Relaxed structures from a DFT study of interstitial H in amorphous Ga2O3

They can include metastable forms and reference structures, such as a clean host or a free molecule. Learned potentials proposed many of the starting structures, and made any amorphous part.

A periodic cell (72 Ga, 1 H and 108 O atoms, charge +1), relaxed in r2SCAN:
181
Lattice="12.8193 0 0 0 12.8193 0 0 0 12.8193" pbc="T T T"
O 3.955 7.97 0.126
Ga 8.364 9.316 0.119
O 12.113 9.674 0.076
O 10.645 2.355 0.3
H 0.039 6.868 0.332
O 2.723 12.622 0.274
Ga 11.502 3.992 0.446
O 8.065 3.777 0.55
Ga 6.543 1.761 0.634
O 1.808 9.768 0.551
O 5.771 0.08 0.661
O 8.184 11.055 0.748
Ga 1.618 1.199 0.771
Ga 1.911 4.69 0.849
O 10.486 12.245 0.846
Ga 4.818 6.449 0.897
O 0.658 7.343 0.907
Ga 3.178 10.987 1.048
O 8.751 7.936 1.345
O 6.573 5.566 1.381
O 0.069 0.389 1.452
O 2.009 2.865 1.5
Ga 10.486 7.042 1.489
Ga 11.164 1.125 1.563
O 10.774 5.223 1.739
Ga 0.186 9.115 1.73
O 3.585 5.473 1.83
O 5.73 7.886 2.005
O 4.847 10.734 2.038
Ga 7.346 7.053 2.127
Ga 9.104 12.004 2.169
Ga 7.276 3.999 2.301
O 6.545 2.303 2.374
O 12.009 2.984 2.404
O 11.415 8.237 2.477
Ga 5.578 12.409 2.543
O 1.055 5.07 2.566
O 12.433 10.553 2.813
O 2.38 11.306 2.827
O 9.847 0.814 2.936
O 4.319 0.972 2.882
O 1.507 8.416 3.013
Ga 0.518 12.176 3.01
Ga 1.01 3.14 3.051
Ga 5.393 9.347 3.093
O 7.356 12.234 3.062
O 8.792 3.978 3.368
Ga 10.725 4.004 3.356
O 1.625 0.933 3.451
Ga 1.413 6.624 3.513
O 9.482 10.749 3.503
Ga 5.061 2.539 3.588
O 5.77 4.386 3.645
Ga 4.056 5.148 3.606
Ga 10.957 9.595 3.739
O 7.883 6.679 3.825
O 7 9.442 4.042
Ga 2.328 9.723 4.011
O 3.418 3.465 4.14
Ga 3.162 12.78 4.071
O 4.077 9.039 4.323
O 12.38 0.046 4.533
O 2.981 6.336 4.528
Ga 7.862 11.063 4.466
O 4.854 12.01 4.546
Ga 8.632 5.219 4.714
O 10.499 5.413 4.696
Ga 9.688 1.269 4.753
O 9.95 8.282 4.843
O 10.897 2.714 4.858
O 0.931 3.085 4.908
Ga 8.126 8.189 4.897
O 0.429 6.815 5.127
O 1.714 10.9 5.198
Ga 0.822 1.198 5.284
O 5.685 2.041 5.287
O 11.645 10.036 5.457
Ga 5.817 0.257 5.697
O 2.52 0.602 5.81
O 8.38 2.099 5.784
Ga 2.548 3.528 5.778
Ga 11.643 6.289 5.844
Ga 11.714 11.826 5.887
O 7.404 12.178 5.869
O 10.036 12.608 5.916
O 7.546 4.909 6.101
Ga 4.232 8.701 6.152
Ga 6.533 3.323 6.306
O 8.579 9.939 6.285
Ga 1.908 6.793 6.354
O 2.418 8.592 6.401
Ga 11.589 3.156 6.497
O 7.302 7.623 6.471
Ga 10.394 9.186 6.56
O 12.328 4.8 6.782
O 5.486 9.856 6.831
O 12.809 1.818 6.94
O 2.343 5.029 6.882
O 5.189 4.518 7.013
Ga 6.299 6.082 7.047
Ga 1.541 10.559 6.96
O 4.753 7.256 7.233
O 10.871 7.412 7.154
Ga 8.799 11.76 7.234
O 0.141 11.897 7.246
O 3.202 2.645 7.276
O 4.994 0.251 7.407
Ga 7.199 9.262 7.425
Ga 3.157 0.767 7.543
Ga 8.814 2.096 7.567
O 10.343 3.085 7.906
O 10.434 10.571 7.922
O 3.097 11.26 7.853
Ga 5.25 11.338 7.927
O 7.199 2.852 8.008
O 0.93 6.84 8.081
Ga 3.64 4.206 8.269
O 7.213 11.097 8.309
O 8.934 0.435 8.357
Ga 0.575 5.029 8.354
O 0.628 9.811 8.454
Ga 0.2 1.242 8.681
Ga 12.037 11.065 8.817
O 6.707 5.828 8.88
Ga 10.881 6.815 8.909
Ga 4.272 7.419 9.026
O 1.985 0.795 9.059
O 7.558 8.775 9.193
O 11.715 0.081 9.25
Ga 6.646 3.987 9.329
O 11.72 5.213 9.325
Ga 0.936 8.208 9.311
O 2.9 8.602 9.272
O 1.74 4.067 9.368
O 3.654 5.762 9.411
Ga 3.128 10.391 9.498
O 4.878 3.418 9.621
O 4.986 10.637 9.644
Ga 10.901 3.559 9.748
Ga 10.049 0.525 9.823
O 9.302 6.675 9.792
O 12.491 2.614 9.866
O 11.836 8.069 9.857
Ga 7.302 7.145 10.085
Ga 6.906 10.335 10.063
O 9.716 2.223 10.366
O 5.41 7.835 10.389
O 2.038 11.252 10.706
O 7.649 3.883 10.829
O 12.111 10.806 10.767
Ga 2.341 0.245 10.921
O 4.189 0.655 10.905
Ga 1.105 3.233 10.981
O 6.781 11.94 11.039
Ga 3.574 5.204 11.146
O 9.61 12.112 11.077
Ga 4.455 2.481 11.159
O 1.178 8.469 11.175
Ga 9.512 5.983 11.481
Ga 11.312 8.552 11.536
O 2.969 3.499 11.625
O 10.35 4.364 11.62
O 1.255 1.469 11.741
Ga 0.833 10.232 11.747
O 7.744 6.439 11.807
O 6.907 9.309 11.82
O 9.776 9.569 11.804
Ga 5.088 8.941 11.869
Ga 5.137 12.178 11.894
Ga 9.065 2.801 12.053
O 5.131 5.58 12.067
O 4.286 10.583 12.231
Ga 10.84 11.162 12.175
Ga 8.154 12.318 12.185
Ga 6.795 4.714 12.288
O 2.322 5.951 12.281
O 5.622 2.946 12.453
O 0.361 4.164 12.518
O 10.813 6.997 12.455
Ga 2.133 7.793 12.616
O 8.117 1.24 12.654

A periodic cell (72 Ga, 1 H and 108 O atoms, charge +1), relaxed in HSE06:
181
Lattice="12.8193 0 0 0 12.8193 0 0 0 12.8193" pbc="T T T"
O 3.96 7.959 0.115
Ga 8.362 9.328 0.111
O 12.12 9.672 0.063
O 10.636 2.368 0.313
H 0.036 6.885 0.338
O 2.709 12.621 0.291
O 8.048 3.773 0.543
Ga 11.495 4.002 0.457
O 1.811 9.765 0.548
Ga 6.548 1.768 0.628
O 5.77 0.09 0.657
O 8.193 11.066 0.733
Ga 1.611 1.201 0.782
Ga 1.912 4.691 0.849
O 10.489 12.243 0.835
Ga 4.82 6.443 0.896
O 0.66 7.355 0.903
Ga 3.174 10.987 1.054
O 8.735 7.942 1.331
O 6.579 5.582 1.377
O 0.061 0.413 1.478
Ga 11.151 1.118 1.549
O 1.984 2.869 1.516
Ga 10.471 7.056 1.481
O 10.76 5.243 1.737
Ga 0.183 9.119 1.728
O 3.591 5.462 1.822
O 5.717 7.888 2.018
O 4.846 10.74 2.046
Ga 7.336 7.067 2.131
Ga 9.107 12.002 2.162
Ga 7.267 4.008 2.293
O 6.543 2.313 2.363
O 11.99 3.027 2.406
O 11.398 8.254 2.461
Ga 5.583 12.414 2.532
O 1.06 5.093 2.562
O 12.432 10.555 2.807
O 2.385 11.283 2.834
O 9.856 0.805 2.933
O 4.337 0.971 2.897
Ga 0.971 3.192 3.042
O 1.492 8.415 3.025
Ga 0.521 12.172 3.018
O 7.357 12.234 3.048
Ga 5.385 9.351 3.101
O 8.782 4.005 3.361
Ga 10.704 4.021 3.36
O 1.642 0.888 3.459
Ga 1.421 6.631 3.527
O 9.474 10.749 3.494
Ga 5.077 2.539 3.596
O 5.771 4.39 3.628
Ga 4.058 5.141 3.595
Ga 10.95 9.6 3.733
O 7.885 6.7 3.823
O 6.994 9.452 4.046
Ga 2.328 9.718 4.012
Ga 3.176 12.77 4.072
O 3.447 3.468 4.161
O 4.074 9.038 4.332
O 12.387 0.045 4.542
O 2.988 6.327 4.518
Ga 7.855 11.072 4.451
O 4.861 12.013 4.551
Ga 8.62 5.237 4.709
O 10.488 5.416 4.711
Ga 9.706 1.264 4.751
O 9.938 8.296 4.842
O 10.9 2.721 4.856
O 0.952 3.072 4.89
Ga 8.119 8.204 4.903
O 0.431 6.793 5.137
O 1.707 10.872 5.209
Ga 0.842 1.19 5.271
O 5.709 2.041 5.292
O 11.632 10.041 5.447
Ga 5.821 0.256 5.701
O 2.528 0.592 5.816
O 8.4 2.091 5.777
Ga 2.554 3.534 5.776
Ga 11.646 6.272 5.857
Ga 11.718 11.824 5.887
O 7.407 12.174 5.861
O 10.041 12.602 5.911
O 7.534 4.914 6.089
Ga 4.231 8.688 6.158
Ga 6.532 3.329 6.314
O 8.578 9.936 6.298
Ga 1.899 6.783 6.367
O 2.426 8.565 6.414
Ga 11.596 3.14 6.497
O 7.298 7.627 6.469
Ga 10.394 9.186 6.552
O 12.335 4.784 6.788
O 5.477 9.848 6.838
O 0.006 1.813 6.931
O 2.355 5.03 6.88
O 5.199 4.518 7.029
Ga 1.542 10.562 6.97
Ga 6.306 6.083 7.055
O 4.767 7.256 7.247
O 10.877 7.411 7.152
Ga 8.797 11.755 7.225
O 0.137 11.885 7.249
O 3.196 2.654 7.277
O 4.984 0.238 7.402
Ga 7.193 9.264 7.426
Ga 3.16 0.783 7.542
Ga 8.82 2.088 7.556
O 10.354 3.061 7.905
O 10.442 10.565 7.916
O 3.097 11.239 7.86
Ga 5.235 11.327 7.928
O 7.216 2.857 8.001
O 0.925 6.831 8.093
O 8.941 0.429 8.348
Ga 3.647 4.21 8.268
O 7.201 11.095 8.306
Ga 0.561 5.028 8.372
O 0.633 9.81 8.462
Ga 0.204 1.238 8.673
Ga 12.036 11.063 8.816
O 6.722 5.821 8.88
Ga 10.881 6.824 8.909
Ga 4.272 7.413 9.033
O 1.988 0.787 9.055
O 11.718 0.081 9.243
O 7.544 8.777 9.192
Ga 6.647 3.98 9.324
O 11.699 5.208 9.315
Ga 0.94 8.207 9.312
O 2.902 8.594 9.279
O 1.733 4.083 9.384
O 3.667 5.753 9.42
Ga 3.123 10.383 9.503
O 4.883 3.406 9.613
O 4.979 10.635 9.647
Ga 10.906 3.547 9.745
Ga 10.053 0.524 9.812
O 9.306 6.691 9.792
O 12.502 2.614 9.856
O 11.844 8.059 9.87
Ga 7.299 7.146 10.08
Ga 6.892 10.335 10.057
O 9.732 2.217 10.372
O 5.41 7.837 10.39
O 2.047 11.25 10.716
O 7.646 3.873 10.824
O 12.119 10.816 10.768
Ga 2.34 0.244 10.925
O 4.182 0.655 10.922
Ga 1.103 3.233 10.988
O 6.778 11.932 11.041
O 9.614 12.121 11.072
Ga 4.455 2.481 11.154
Ga 3.569 5.201 11.153
O 1.191 8.47 11.172
Ga 9.509 5.979 11.469
Ga 11.307 8.552 11.539
O 2.971 3.497 11.621
O 10.346 4.365 11.62
O 1.263 1.47 11.748
Ga 0.835 10.225 11.743
O 7.742 6.424 11.788
O 6.906 9.309 11.817
O 9.783 9.576 11.809
Ga 5.09 8.942 11.87
Ga 5.139 12.177 11.898
Ga 9.063 2.805 12.05
O 5.127 5.569 12.071
O 4.296 10.584 12.243
Ga 10.841 11.164 12.163
Ga 8.156 12.325 12.171
Ga 6.792 4.709 12.275
O 2.321 5.949 12.287
O 5.625 2.939 12.44
O 0.355 4.16 12.525
O 10.793 7.005 12.45
O 8.114 1.243 12.643
Ga 2.136 7.794 12.617

A periodic cell (72 Ga and 108 O atoms), relaxed in r2SCAN:
180
Lattice="12.8193 0 0 0 12.8193 0 0 0 12.8193" pbc="T T T"
O 3.915 7.916 0.109
Ga 8.407 9.28 0.113
O 12.139 9.609 0.114
O 10.637 2.349 0.299
O 2.794 12.645 0.274
Ga 11.493 3.992 0.39
O 8.054 3.755 0.537
Ga 6.556 1.752 0.63
O 1.807 9.852 0.608
O 5.792 0.068 0.682
Ga 1.635 1.194 0.718
O 8.222 11.02 0.758
O 10.507 12.247 0.842
Ga 1.816 4.673 0.858
Ga 4.82 6.435 0.894
Ga 3.188 11.014 1.084
O 0.849 7.298 1.252
O 8.811 7.907 1.336
O 0.103 0.372 1.43
O 6.585 5.568 1.374
O 2.03 2.84 1.457
Ga 10.615 7.014 1.474
Ga 11.2 1.143 1.575
O 10.812 5.179 1.729
O 3.579 5.468 1.809
Ga 0.276 9.091 1.789
O 5.771 7.91 1.96
Ga 7.385 7.055 2.098
O 4.842 10.746 2.074
Ga 9.141 11.988 2.172
Ga 7.273 4.003 2.295
O 6.545 2.308 2.368
O 12.019 2.895 2.421
O 11.45 8.218 2.516
O 1.056 4.966 2.586
Ga 5.588 12.421 2.572
O 12.41 10.579 2.791
O 9.872 0.796 2.942
O 4.32 0.996 2.879
O 2.393 11.39 2.886
Ga 0.525 12.181 3.001
Ga 1.053 3.046 3.055
Ga 5.426 9.34 3.085
O 7.376 12.229 3.062
O 1.49 8.584 3.221
O 8.8 3.971 3.346
Ga 10.754 3.974 3.337
Ga 1.36 6.71 3.261
O 1.604 1.014 3.462
O 9.506 10.747 3.521
Ga 5.059 2.561 3.587
O 5.742 4.396 3.63
Ga 4.005 5.154 3.584
Ga 10.994 9.597 3.739
O 7.878 6.676 3.816
O 7.031 9.444 4.039
Ga 3.166 0.016 4.074
O 3.401 3.463 4.136
Ga 2.408 9.803 4.133
O 2.914 6.379 4.421
O 4.149 9.065 4.359
Ga 7.884 11.065 4.469
O 4.871 12.051 4.548
O 12.413 0.023 4.553
Ga 8.652 5.216 4.687
O 10.51 5.399 4.67
Ga 9.713 1.25 4.756
O 10.9 2.708 4.864
O 0.91 3.093 4.936
Ga 8.144 8.18 4.888
O 9.963 8.283 4.853
O 0.404 6.799 5.013
Ga 0.822 1.21 5.3
O 5.698 2.052 5.285
O 1.798 10.999 5.291
O 11.675 10.027 5.471
Ga 5.844 0.27 5.709
O 2.546 0.664 5.806
O 8.394 2.072 5.777
Ga 2.527 3.547 5.77
Ga 11.657 6.303 5.799
Ga 11.746 11.812 5.914
O 7.422 12.175 5.877
O 10.064 12.595 5.931
O 7.57 4.912 6.083
Ga 1.896 6.799 6.193
Ga 4.261 8.697 6.181
Ga 6.55 3.334 6.296
O 8.604 9.948 6.305
O 2.437 8.6 6.373
Ga 11.611 3.169 6.487
O 7.317 7.632 6.467
Ga 10.416 9.177 6.567
O 12.334 4.817 6.764
O 2.371 5.071 6.836
O 5.508 9.866 6.846
O 12.792 1.797 6.945
O 5.213 4.532 7.004
Ga 6.326 6.088 7.043
Ga 1.571 10.564 7.021
O 10.883 7.402 7.147
Ga 8.816 11.749 7.245
O 3.214 2.678 7.267
O 4.784 7.262 7.261
O 0.156 11.891 7.292
O 5.007 0.253 7.414
Ga 7.218 9.27 7.434
Ga 3.186 0.812 7.537
Ga 8.838 2.084 7.558
O 10.353 3.091 7.893
O 10.464 10.551 7.944
O 3.14 11.229 7.902
O 7.226 2.85 7.989
O 0.941 6.867 8.04
Ga 5.25 11.336 7.953
Ga 3.651 4.227 8.254
Ga 0.591 5.067 8.322
O 7.226 11.097 8.331
O 8.953 0.427 8.361
O 0.66 9.801 8.502
Ga 0.201 1.199 8.671
O 6.728 5.82 8.874
Ga 10.899 6.811 8.905
Ga 12.054 11.035 8.864
O 2.004 0.785 9.037
Ga 4.282 7.396 9.05
O 7.573 8.767 9.197
O 11.723 0.053 9.277
Ga 6.664 3.979 9.311
O 1.737 4.071 9.322
O 11.736 5.206 9.315
Ga 0.955 8.175 9.344
O 2.907 8.571 9.315
O 3.677 5.737 9.43
Ga 3.16 10.355 9.543
O 4.908 3.384 9.574
Ga 10.918 3.548 9.729
O 5.015 10.607 9.666
Ga 10.056 0.5 9.84
O 12.499 2.588 9.838
O 9.311 6.661 9.777
O 11.858 8.054 9.867
Ga 7.309 7.138 10.084
Ga 6.917 10.314 10.087
O 9.731 2.206 10.357
O 5.428 7.82 10.403
O 2.067 11.223 10.729
O 7.656 3.861 10.816
O 12.163 10.806 10.814
Ga 2.37 0.217 10.894
O 4.223 0.608 10.871
Ga 1.121 3.2 10.934
Ga 4.488 2.438 11.104
O 6.798 11.916 11.066
O 9.63 12.075 11.085
Ga 3.567 5.156 11.161
O 1.175 8.414 11.25
O 2.985 3.425 11.537
Ga 9.511 5.974 11.468
O 10.342 4.347 11.594
Ga 11.386 8.489 11.584
O 1.256 1.421 11.694
O 7.741 6.414 11.795
O 6.922 9.277 11.84
O 9.826 9.528 11.804
Ga 0.871 10.198 11.801
Ga 5.086 8.903 11.906
Ga 5.151 12.155 11.922
Ga 9.067 2.782 12.041
O 5.129 5.546 12.066
Ga 10.871 11.12 12.198
Ga 8.182 12.289 12.203
Ga 6.794 4.691 12.271
O 2.281 5.859 12.265
O 4.312 10.558 12.263
O 5.63 2.909 12.42
O 10.803 6.95 12.441
O 0.351 4.076 12.478
O 8.125 1.22 12.644
Ga 2.047 7.657 12.732

A periodic cell (72 Ga, 1 H and 108 O atoms, charge -1), relaxed in r2SCAN:
181
Lattice="12.8193 0 0 0 12.8193 0 0 0 12.8193" pbc="T T T"
O 12.057 9.582 0.069
Ga 8.217 9.46 0.167
O 10.686 2.301 0.304
O 2.903 12.637 0.328
Ga 11.557 3.912 0.408
O 8.157 3.953 0.499
Ga 4.535 6.183 0.527
Ga 6.47 1.7 0.649
O 4.881 7.943 0.628
O 5.746 0.017 0.704
Ga 1.697 1.132 0.746
O 1.666 10.012 0.685
O 8.146 11.233 0.732
O 10.555 12.232 0.912
Ga 2 4.625 1.02
O 0.304 7.213 0.971
Ga 3.198 10.956 1.097
O 6.368 5.506 1.243
Ga 11.332 6.843 1.446
O 0.161 0.337 1.469
O 2.105 2.789 1.5
O 7.973 8.368 1.524
Ga 11.248 1.1 1.603
Ga 0.246 9.103 1.726
O 10.998 5.078 1.758
O 3.617 5.34 1.849
Ga 6.926 7.049 2.082
O 4.835 10.617 2.123
Ga 7.364 4.075 2.243
Ga 9.097 12.039 2.177
O 6.542 2.416 2.302
O 12.092 2.803 2.463
O 11.417 8.265 2.547
O 1.067 5.016 2.647
Ga 5.574 12.337 2.601
O 4.391 1.039 2.896
O 12.46 10.543 2.856
O 9.885 0.823 2.955
O 1.541 8.403 3.03
O 2.395 11.405 2.962
Ga 0.544 12.159 3.045
Ga 1.092 2.995 3.066
O 7.359 12.273 3.1
O 5.426 7.311 3.165
Ga 5.271 9.17 3.223
O 8.914 3.937 3.317
Ga 10.85 3.933 3.365
O 1.65 1.05 3.487
Ga 1.485 6.602 3.55
O 9.478 10.785 3.516
Ga 5.11 2.671 3.574
Ga 4.395 5.521 3.582
O 8.058 6.642 3.578
O 5.995 4.465 3.686
Ga 10.948 9.613 3.75
Ga 3.222 0.073 4.054
O 3.594 3.695 4.116
O 6.927 9.487 4.105
Ga 2.216 9.77 4.073
O 3.956 9.263 4.485
Ga 7.855 11.067 4.487
O 12.439 0.071 4.561
Ga 8.77 5.282 4.575
O 3.029 6.377 4.575
O 4.886 12.079 4.561
O 10.645 5.399 4.679
Ga 8.097 8.135 4.658
Ga 9.772 1.264 4.761
O 10.983 2.708 4.896
O 1.026 3.14 4.929
O 9.9 8.326 4.864
O 0.467 6.829 5.167
Ga 0.875 1.248 5.309
O 5.771 2.106 5.255
O 1.45 10.82 5.282
O 11.586 10.071 5.495
Ga 5.873 0.33 5.687
O 8.451 2.142 5.747
Ga 2.634 3.722 5.675
O 2.541 0.56 5.824
Ga 11.69 6.299 5.904
Ga 11.793 11.839 5.926
O 7.459 12.267 5.864
O 10.121 12.675 5.989
Ga 6.781 3.392 6.128
O 7.781 4.992 6.053
Ga 4.212 8.738 6.226
O 7.357 7.685 6.334
O 8.595 10.062 6.307
Ga 1.912 6.828 6.412
Ga 11.66 3.194 6.522
O 2.417 8.601 6.551
Ga 10.334 9.21 6.566
O 5.37 4.608 6.777
O 12.422 4.816 6.85
O 5.491 9.921 6.815
O 0.042 1.84 6.927
O 2.432 5.099 6.923
Ga 6.46 6.159 6.966
Ga 1.546 10.563 7.049
O 3.253 2.753 7.2
O 10.844 7.432 7.182
O 4.866 7.315 7.254
Ga 7.193 9.298 7.337
Ga 8.816 11.791 7.252
O 5.003 0.295 7.391
O 0.157 11.968 7.354
Ga 3.216 0.898 7.51
Ga 8.875 2.1 7.537
O 7.298 2.94 7.912
O 10.404 3.059 7.908
O 3.116 11.208 7.898
Ga 5.215 11.373 7.928
Ga 3.989 4.288 8.008
O 10.43 10.582 7.988
O 0.86 6.898 8.121
O 7.205 11.164 8.301
O 8.928 0.472 8.382
Ga 0.504 5.131 8.518
O 0.585 9.834 8.504
Ga 0.212 1.157 8.615
O 6.788 5.845 8.807
Ga 12.007 11.069 8.912
O 2.031 0.856 9.015
Ga 10.788 6.912 8.97
Ga 4.304 7.413 9.033
O 7.482 8.779 9.093
O 3.773 5.691 9.239
O 11.704 0.112 9.293
Ga 6.762 4.015 9.28
O 11.568 5.259 9.282
O 2.905 8.566 9.277
O 5.005 3.342 9.442
Ga 0.903 8.255 9.361
Ga 3.171 10.34 9.563
O 5.001 10.657 9.644
O 12.588 2.675 9.73
Ga 10.925 3.569 9.744
Ga 10.046 0.558 9.843
O 1.569 4.551 9.871
O 9.26 6.763 9.929
O 11.729 8.172 9.933
Ga 6.905 10.4 10.016
Ga 7.277 7.185 10.068
O 9.77 2.256 10.403
O 5.387 7.795 10.44
O 2.059 11.224 10.726
Ga 2.356 0.222 10.846
O 4.2 0.6 10.848
O 7.714 3.902 10.803
Ga 3.275 5.029 10.885
O 12.169 10.913 10.854
Ga 4.552 2.434 11
O 6.739 12.047 11.013
Ga 1.076 3.134 11.05
O 9.629 12.177 11.116
H 12.703 6.136 11.175
O 1.24 8.448 11.197
O 2.984 3.27 11.471
O 10.405 4.39 11.648
Ga 9.369 5.933 11.602
Ga 11.094 8.516 11.63
O 1.193 1.332 11.735
O 6.945 9.442 11.659
O 4.958 5.326 11.778
O 7.588 6.415 11.78
Ga 0.844 10.168 11.827
O 9.687 9.673 11.878
Ga 5.093 12.131 11.919
Ga 5.201 8.883 11.964
Ga 9.085 2.832 12.092
Ga 0.877 6.837 12.091
Ga 8.126 12.407 12.139
Ga 6.716 4.691 12.226
Ga 10.857 11.176 12.223
O 5.693 2.861 12.335
O 4.288 10.5 12.264
O 2.484 5.907 12.405
O 0.458 4.048 12.617
O 10.47 7.066 12.614
O 8.108 1.311 12.698

A periodic cell (72 Ga, 1 H and 108 O atoms, charge -1), relaxed in HSE06:
181
Lattice="12.8193 0 0 0 12.8193 0 0 0 12.8193" pbc="T T T"
O 12.06 9.587 0.065
Ga 8.214 9.472 0.162
O 10.673 2.318 0.317
Ga 11.545 3.926 0.401
O 2.903 12.636 0.351
O 8.138 3.942 0.495
Ga 4.558 6.178 0.534
Ga 6.472 1.706 0.644
O 4.847 7.942 0.606
O 5.746 0.026 0.704
Ga 1.694 1.129 0.742
O 1.662 10.018 0.687
O 8.157 11.243 0.723
O 10.556 12.242 0.905
Ga 2.002 4.622 1.023
O 0.298 7.226 0.975
Ga 3.197 10.955 1.096
O 6.383 5.525 1.238
Ga 11.329 6.855 1.44
O 0.157 0.355 1.48
O 2.089 2.788 1.496
O 7.965 8.369 1.503
Ga 11.242 1.11 1.601
Ga 0.242 9.11 1.73
O 11.009 5.091 1.757
O 3.63 5.325 1.835
Ga 6.934 7.059 2.094
O 4.821 10.624 2.136
Ga 7.359 4.079 2.237
Ga 9.102 12.042 2.172
O 6.542 2.421 2.295
O 12.082 2.812 2.474
O 11.406 8.277 2.539
O 1.082 5.019 2.646
Ga 5.573 12.344 2.596
O 4.4 1.045 2.905
O 12.456 10.549 2.852
O 9.893 0.819 2.959
O 1.526 8.406 3.044
O 2.386 11.407 2.98
Ga 0.543 12.162 3.043
Ga 1.079 2.992 3.06
O 5.424 7.33 3.145
O 7.358 12.271 3.088
Ga 5.266 9.18 3.237
O 8.915 3.962 3.305
Ga 10.845 3.943 3.365
O 1.652 1.053 3.486
O 9.471 10.788 3.508
Ga 5.125 2.673 3.579
Ga 4.391 5.511 3.566
Ga 1.491 6.603 3.555
O 8.053 6.659 3.591
O 5.995 4.473 3.665
Ga 10.94 9.618 3.745
Ga 3.224 0.079 4.046
O 3.616 3.695 4.124
O 6.926 9.494 4.109
Ga 2.215 9.77 4.077
O 3.951 9.259 4.497
Ga 7.851 11.075 4.474
O 12.455 0.066 4.569
Ga 8.769 5.293 4.571
O 3.039 6.373 4.554
O 4.89 12.091 4.554
O 10.642 5.401 4.688
Ga 8.092 8.147 4.674
Ga 9.786 1.263 4.763
O 10.982 2.717 4.901
O 1.042 3.136 4.923
O 9.891 8.339 4.864
O 0.473 6.806 5.176
Ga 0.887 1.248 5.304
O 5.795 2.106 5.255
O 1.436 10.786 5.299
O 11.572 10.076 5.485
Ga 5.877 0.329 5.685
O 8.465 2.136 5.749
Ga 2.643 3.731 5.667
O 2.545 0.554 5.818
Ga 11.696 6.285 5.914
Ga 11.798 11.835 5.925
O 7.461 12.261 5.857
O 7.778 4.992 6.042
O 10.127 12.671 5.983
Ga 6.795 3.389 6.14
Ga 4.21 8.726 6.236
O 7.351 7.687 6.34
O 8.593 10.056 6.321
Ga 1.904 6.817 6.426
Ga 11.669 3.184 6.525
O 2.426 8.574 6.571
Ga 10.334 9.212 6.561
O 5.39 4.602 6.792
O 5.485 9.911 6.822
O 0.05 1.832 6.923
O 12.425 4.806 6.866
O 2.464 5.105 6.908
Ga 6.467 6.156 6.974
Ga 1.542 10.562 7.061
O 3.255 2.76 7.192
O 10.848 7.43 7.177
Ga 8.816 11.784 7.246
O 4.876 7.313 7.269
Ga 7.188 9.3 7.342
O 4.992 0.281 7.379
O 0.15 11.956 7.358
Ga 3.22 0.914 7.495
Ga 8.886 2.089 7.534
O 7.32 2.939 7.913
O 10.415 3.039 7.908
O 3.116 11.182 7.903
Ga 5.203 11.364 7.927
Ga 3.998 4.29 8.004
O 10.437 10.577 7.984
O 0.854 6.89 8.133
O 7.194 11.165 8.3
O 8.944 0.463 8.376
Ga 0.473 5.138 8.548
O 0.59 9.834 8.516
Ga 0.215 1.157 8.611
O 6.801 5.837 8.808
Ga 12.006 11.067 8.913
O 2.035 0.846 8.998
Ga 10.779 6.923 8.966
Ga 4.299 7.401 9.039
O 7.472 8.783 9.095
O 3.774 5.678 9.248
O 11.714 0.113 9.296
Ga 6.766 4.008 9.276
O 11.535 5.257 9.277
O 2.905 8.553 9.299
O 5.014 3.332 9.433
Ga 0.901 8.253 9.364
Ga 3.166 10.328 9.566
O 4.993 10.654 9.643
O 12.596 2.678 9.724
Ga 10.925 3.556 9.739
Ga 10.054 0.553 9.84
O 1.549 4.567 9.886
O 9.258 6.78 9.927
O 11.727 8.166 9.936
Ga 6.89 10.399 10.012
Ga 7.273 7.185 10.062
O 9.785 2.248 10.409
O 5.39 7.795 10.435
O 2.068 11.224 10.733
Ga 2.358 0.223 10.827
O 7.708 3.885 10.8
O 4.196 0.602 10.86
Ga 3.269 5.028 10.893
O 12.169 10.915 10.856
Ga 4.556 2.434 10.992
O 6.734 12.039 11.018
Ga 1.073 3.139 11.055
O 9.63 12.181 11.115
H 12.681 6.143 11.201
O 1.228 8.446 11.199
O 2.984 3.265 11.44
O 10.391 4.394 11.648
Ga 9.374 5.944 11.591
Ga 11.098 8.522 11.631
O 1.208 1.331 11.728
O 6.942 9.444 11.656
O 4.955 5.317 11.786
O 7.592 6.399 11.761
Ga 0.843 10.167 11.828
O 9.693 9.677 11.887
Ga 5.092 12.134 11.927
Ga 5.201 8.883 11.961
Ga 9.078 2.835 12.087
Ga 0.879 6.842 12.103
Ga 8.125 12.411 12.129
Ga 6.716 4.686 12.217
Ga 10.855 11.179 12.222
O 5.688 2.857 12.33
O 4.297 10.503 12.271
O 2.469 5.892 12.408
O 0.447 4.037 12.618
O 10.471 7.071 12.608
O 8.1 1.313 12.681
